Relaxed structures from a DFT study of interstitial O next to interstitial O in SiC (P63mc); 4H polytype

They can include metastable forms, forms that only their symmetry keeps from distorting, and reference structures, such as a clean host or a free molecule. Many lattices were held, and may come from another functional. Learned potentials proposed many of the starting structures, and made any amorphous part.

A supercell with the defect (48 C, 2 O and 48 Si atoms, charge -2), relaxed in r2SCAN:
98
Lattice="9.2337 5.3311 0 -9.2337 5.3311 0 0 5.3311 10.0772" pbc="T T T"
Si 6.101 5.299 0.036
Si 1.56 7.984 0.004
Si 4.633 2.774 0.066
Si 3.183 5.284 0.074
O 4.719 4.493 0.83
C 6.609 5.586 1.842
C 1.544 2.669 1.904
C -1.455 2.777 1.873
C -6.139 5.277 1.888
C -3.074 5.335 1.894
C -0.037 5.37 1.885
C -1.551 8.02 1.886
C 1.544 7.994 1.9
C 4.635 7.974 1.888
C 0.138 10.676 1.876
C 2.887 5.358 1.983
C -4.687 7.812 1.98
Si 0.025 1.787 2.514
Si 4.312 4.266 2.538
Si -4.603 4.431 2.52
Si -1.532 4.5 2.517
Si -0.003 7.121 2.519
Si 6.274 7.259 2.505
Si 1.593 9.75 2.518
Si -1.347 9.797 2.508
Si 1.441 4.452 2.559
Si -6.196 7.017 2.556
Si -3.098 7.105 2.555
Si 3.068 7.088 2.556
O 5.708 5.057 2.825
C -1.557 4.448 4.416
C -6.203 7.057 4.445
C -3.089 7.11 4.442
C -0.01 7.097 4.417
C 3.073 7.095 4.444
C 6.161 7.133 4.394
C -1.511 9.763 4.401
C 1.536 9.751 4.417
C 4.609 9.77 4.418
C -0.01 12.426 4.409
C 1.472 4.424 4.45
C -4.802 9.675 4.521
Si -3.16 10.617 4.886
Si -1.545 8.001 5.043
Si 1.529 7.983 5.043
Si 4.618 7.989 5.042
Si 7.692 7.992 5.034
Si -0.002 10.653 5.047
Si -3.089 5.333 5.051
Si -0.034 5.328 5.062
Si 3.013 5.308 5.09
Si -7.718 7.979 5.06
Si -4.671 7.961 5.076
Si 3.061 10.633 5.059
C -0.013 5.333 6.943
C -4.625 7.986 6.938
C -1.542 8.003 6.928
C 1.526 7.991 6.918
C 4.618 7.995 6.92
C 3.075 10.649 6.935
C -3.092 10.662 6.868
C 0.006 10.663 6.929
C 6.153 10.661 6.929
C -1.523 13.321 6.902
C 1.537 13.322 6.942
C -6.184 10.672 6.966
Si -3.088 8.902 7.54
Si 6.173 8.871 7.542
Si -1.555 11.542 7.531
Si -1.547 6.227 7.581
Si 1.527 6.228 7.579
Si -6.158 8.888 7.571
Si 0 8.89 7.559
Si 3.069 8.872 7.561
Si 1.547 11.545 7.589
Si -4.613 11.552 7.563
Si 4.612 11.56 7.562
Si -0.001 14.213 7.567
C -3.067 8.912 9.447
C 0.01 8.9 9.448
C 3.036 8.857 9.416
C 6.236 8.852 9.38
C -1.527 11.55 9.439
C 4.622 11.634 9.396
C -1.526 6.236 9.457
C 1.545 6.228 9.462
C -6.152 8.902 9.461
C 1.568 11.545 9.471
C -4.607 11.58 9.457
C 0.022 14.218 9.461
Si 0.015 5.34 10.068
Si -4.606 8.013 10.058
Si -1.525 8.015 10.06
Si 1.542 8.002 10.076
Si -6.134 10.68 10.071
Si -3.078 10.688 10.07
Si 0.02 10.675 10.068
Si -1.523 13.327 10.054

A supercell with the defect (48 C, 2 O and 48 Si atoms, charge -2), relaxed in HSE06:
98
Lattice="9.2337 5.3311 0 -9.2337 5.3311 0 0 5.3311 10.0772" pbc="T T T"
Si 1.541 2.671 -0.001
Si 6.1 5.298 0.037
Si 1.561 7.984 0.003
Si 4.633 2.775 0.066
Si 3.183 5.283 0.075
O 4.717 4.493 0.828
C 6.604 5.583 1.846
C 1.544 2.669 1.905
C -1.454 2.778 1.873
C -6.139 5.278 1.888
C -3.074 5.336 1.894
C -0.037 5.37 1.886
C -1.55 8.02 1.887
C 1.545 7.994 1.9
C 4.635 7.975 1.888
C 0.139 10.677 1.876
C 2.888 5.358 1.982
C -4.687 7.813 1.979
Si 0.024 1.786 2.514
Si 4.314 4.267 2.537
Si -4.602 4.432 2.519
Si -1.532 4.501 2.518
Si -0.003 7.121 2.52
Si 6.275 7.26 2.505
Si 1.593 9.75 2.519
Si -1.345 9.797 2.508
Si 1.441 4.451 2.559
Si -6.196 7.017 2.556
Si -3.097 7.105 2.555
Si 3.069 7.089 2.556
O 5.711 5.057 2.817
C -1.557 4.447 4.417
C -6.203 7.057 4.445
C -3.089 7.11 4.442
C -0.011 7.097 4.417
C 3.073 7.095 4.444
C 6.161 7.131 4.394
C -1.512 9.763 4.401
C 1.535 9.751 4.417
C 4.609 9.769 4.418
C -0.01 12.425 4.41
C 1.472 4.423 4.451
C -4.799 9.676 4.518
Si -3.16 10.616 4.887
Si -1.545 8.001 5.043
Si 1.529 7.983 5.043
Si 4.618 7.989 5.041
Si 7.692 7.991 5.033
Si -0.002 10.653 5.047
Si -3.089 5.332 5.05
Si -0.034 5.328 5.062
Si 3.014 5.308 5.089
Si -7.718 7.979 5.06
Si -4.671 7.961 5.075
Si 3.061 10.633 5.059
C -0.013 5.333 6.944
C -4.625 7.986 6.938
C -1.542 8.002 6.929
C 1.526 7.991 6.918
C 4.618 7.995 6.919
C 3.075 10.649 6.934
C -3.092 10.662 6.867
C 0.006 10.663 6.93
C 6.153 10.66 6.929
C -1.524 13.321 6.903
C 1.537 13.322 6.943
C -6.184 10.672 6.965
Si -3.088 8.902 7.54
Si 6.173 8.871 7.542
Si -1.555 11.542 7.532
Si -1.548 6.227 7.581
Si 1.526 6.228 7.579
Si -6.158 8.888 7.571
Si 0 8.89 7.559
Si 3.069 8.872 7.561
Si 1.547 11.544 7.589
Si -4.613 11.553 7.563
Si 4.612 11.559 7.562
Si -0.001 14.213 7.567
C -3.067 8.913 9.447
C 0.01 8.899 9.449
C 3.036 8.858 9.416
C 6.235 8.852 9.382
C -1.526 11.549 9.439
C 4.622 11.633 9.397
C -1.528 6.235 9.457
C 1.544 6.228 9.462
C -6.152 8.903 9.461
C 1.57 11.544 9.471
C -4.607 11.582 9.457
C 0.022 14.218 9.461
Si 0.014 5.34 10.068
Si -4.606 8.014 10.058
Si -1.526 8.014 10.06
Si -6.134 10.681 10.07
Si -3.078 10.689 10.069
Si 0.021 10.675 10.068
Si -1.523 13.327 10.055

A supercell with the defect (48 C, 2 O and 48 Si atoms, charge -2), relaxed in PBEsol:
98
Lattice="9.2337 5.3311 0 -9.2337 5.3311 0 0 5.3311 10.0772" pbc="T T T"
Si 1.541 2.671 0.001
Si 6.107 5.302 0.035
Si 1.562 7.984 0.003
Si 4.634 2.769 0.064
Si 3.179 5.287 0.073
O 4.72 4.494 0.835
C 6.609 5.584 1.847
C 1.544 2.67 1.905
C -1.451 2.78 1.871
C -6.137 5.275 1.885
C -3.075 5.336 1.893
C -0.039 5.372 1.883
C -1.551 8.019 1.887
C 1.544 7.994 1.899
C 4.634 7.974 1.888
C 0.143 10.678 1.875
C 2.883 5.36 1.981
C -4.687 7.807 1.978
Si 0.023 1.785 2.514
Si 4.302 4.26 2.547
Si -4.601 4.431 2.519
Si -1.533 4.503 2.518
Si -0.002 7.121 2.52
Si 6.274 7.266 2.507
Si 1.595 9.748 2.519
Si -1.339 9.793 2.511
Si 1.435 4.45 2.56
Si -6.201 7.013 2.556
Si -3.094 7.105 2.555
Si 3.069 7.091 2.556
O 5.714 5.058 2.829
C -1.558 4.447 4.416
C -6.204 7.056 4.445
C -3.089 7.11 4.442
C -0.011 7.096 4.416
C 3.073 7.096 4.444
C 6.161 7.132 4.395
C -1.511 9.763 4.403
C 1.535 9.751 4.416
C 4.609 9.77 4.417
C -0.01 12.425 4.408
C 1.471 4.423 4.451
C -4.802 9.675 4.519
Si -3.161 10.616 4.885
Si -1.544 8.001 5.044
Si 1.528 7.983 5.042
Si 4.618 7.99 5.041
Si 7.692 7.992 5.033
Si -0.001 10.654 5.048
Si -3.09 5.332 5.05
Si -0.036 5.328 5.063
Si 3.01 5.311 5.09
Si -7.718 7.979 5.06
Si -4.671 7.957 5.075
Si 3.061 10.631 5.058
C -0.014 5.334 6.945
C -4.624 7.986 6.938
C -1.542 8.003 6.93
C 1.525 7.991 6.917
C 4.618 7.995 6.919
C 3.075 10.649 6.934
C -3.092 10.662 6.861
C 0.007 10.664 6.93
C 6.153 10.66 6.929
C -1.523 13.322 6.902
C 1.537 13.322 6.943
C -6.184 10.673 6.966
Si -3.088 8.903 7.539
Si 6.173 8.871 7.54
Si -1.556 11.542 7.53
Si -1.549 6.228 7.581
Si 1.525 6.229 7.58
Si -6.158 8.888 7.57
Si 0 8.89 7.559
Si 3.069 8.871 7.56
Si 1.547 11.545 7.589
Si -4.613 11.552 7.562
Si 4.611 11.558 7.56
Si -0.002 14.213 7.568
C -3.067 8.914 9.446
C 0.011 8.9 9.449
C 3.037 8.858 9.416
C 6.236 8.853 9.381
C -1.526 11.549 9.437
C 4.622 11.633 9.397
C -1.528 6.235 9.458
C 1.544 6.228 9.463
C -6.152 8.903 9.46
C 1.572 11.544 9.471
C -4.606 11.583 9.456
C 0.023 14.218 9.462
Si 0.013 5.34 10.068
Si -4.605 8.015 10.058
Si -1.526 8.015 10.059
Si -6.134 10.681 10.069
Si -3.078 10.689 10.069
Si 0.021 10.675 10.067
Si -1.522 13.326 10.056

A supercell with the defect (48 C, 2 O and 48 Si atoms, charge -2), relaxed in RPBE:
98
Lattice="9.2337 5.3311 0 -9.2337 5.3311 0 0 5.3311 10.0772" pbc="T T T"
Si 1.541 2.671 0
Si 6.109 5.303 0.029
Si 1.561 7.984 0.003
Si 4.633 2.767 0.062
Si 3.177 5.287 0.071
O 4.718 4.493 0.832
C 6.615 5.588 1.838
C 1.545 2.67 1.905
C -1.451 2.78 1.871
C -6.138 5.274 1.885
C -3.075 5.335 1.893
C -0.039 5.372 1.883
C -1.552 8.019 1.887
C 1.544 7.994 1.899
C 4.634 7.973 1.888
C 0.143 10.678 1.875
C 2.881 5.361 1.982
C -4.687 7.805 1.978
Si 0.023 1.785 2.514
Si 4.3 4.259 2.549
Si -4.601 4.431 2.519
Si -1.533 4.502 2.519
Si -0.003 7.122 2.519
Si 6.274 7.264 2.508
Si 1.595 9.748 2.52
Si -1.341 9.794 2.512
Si 1.435 4.45 2.56
Si -6.201 7.013 2.557
Si -3.094 7.104 2.555
Si 3.068 7.091 2.556
O 5.714 5.057 2.832
C -1.558 4.447 4.416
C -6.204 7.056 4.445
C -3.088 7.111 4.442
C -0.011 7.096 4.416
C 3.073 7.096 4.444
C 6.161 7.132 4.397
C -1.51 9.763 4.405
C 1.535 9.75 4.416
C 4.609 9.77 4.416
C -0.01 12.425 4.408
C 1.471 4.423 4.451
C -4.802 9.675 4.523
Si -3.159 10.616 4.891
Si -3.09 5.333 5.05
Si -1.544 8.002 5.044
Si 1.528 7.983 5.042
Si 4.619 7.99 5.041
Si 7.693 7.992 5.033
Si 0 10.654 5.048
Si -0.036 5.328 5.062
Si 3.009 5.311 5.091
Si -7.719 7.979 5.06
Si -4.671 7.957 5.075
Si 3.061 10.631 5.058
C -0.013 5.333 6.944
C -4.624 7.986 6.938
C -1.542 8.003 6.929
C 1.525 7.991 6.917
C 4.618 7.995 6.919
C 3.075 10.648 6.934
C -3.091 10.662 6.864
C 0.007 10.664 6.931
C 6.153 10.66 6.929
C -1.522 13.321 6.901
C 1.537 13.322 6.944
C -6.184 10.673 6.967
Si -3.088 8.903 7.54
Si 6.173 8.871 7.539
Si -1.555 11.543 7.532
Si -1.548 6.228 7.579
Si 1.525 6.229 7.58
Si -6.158 8.888 7.57
Si 0 8.89 7.559
Si 3.068 8.871 7.559
Si 1.547 11.545 7.589
Si -4.613 11.552 7.563
Si 4.612 11.558 7.56
Si -0.001 14.214 7.568
C -3.067 8.914 9.446
C 0.01 8.9 9.448
C 3.035 8.857 9.414
C 6.237 8.852 9.379
C -1.526 11.55 9.438
C 4.621 11.634 9.395
C -1.526 6.236 9.455
C 1.544 6.228 9.463
C -6.152 8.903 9.461
C 1.572 11.544 9.471
C -4.606 11.582 9.456
C 0.023 14.218 9.462
Si 0.014 5.34 10.068
Si -4.605 8.015 10.058
Si -1.526 8.015 10.059
Si -6.134 10.68 10.069
Si -3.078 10.689 10.069
Si 0.02 10.676 10.067
Si -1.522 13.327 10.056
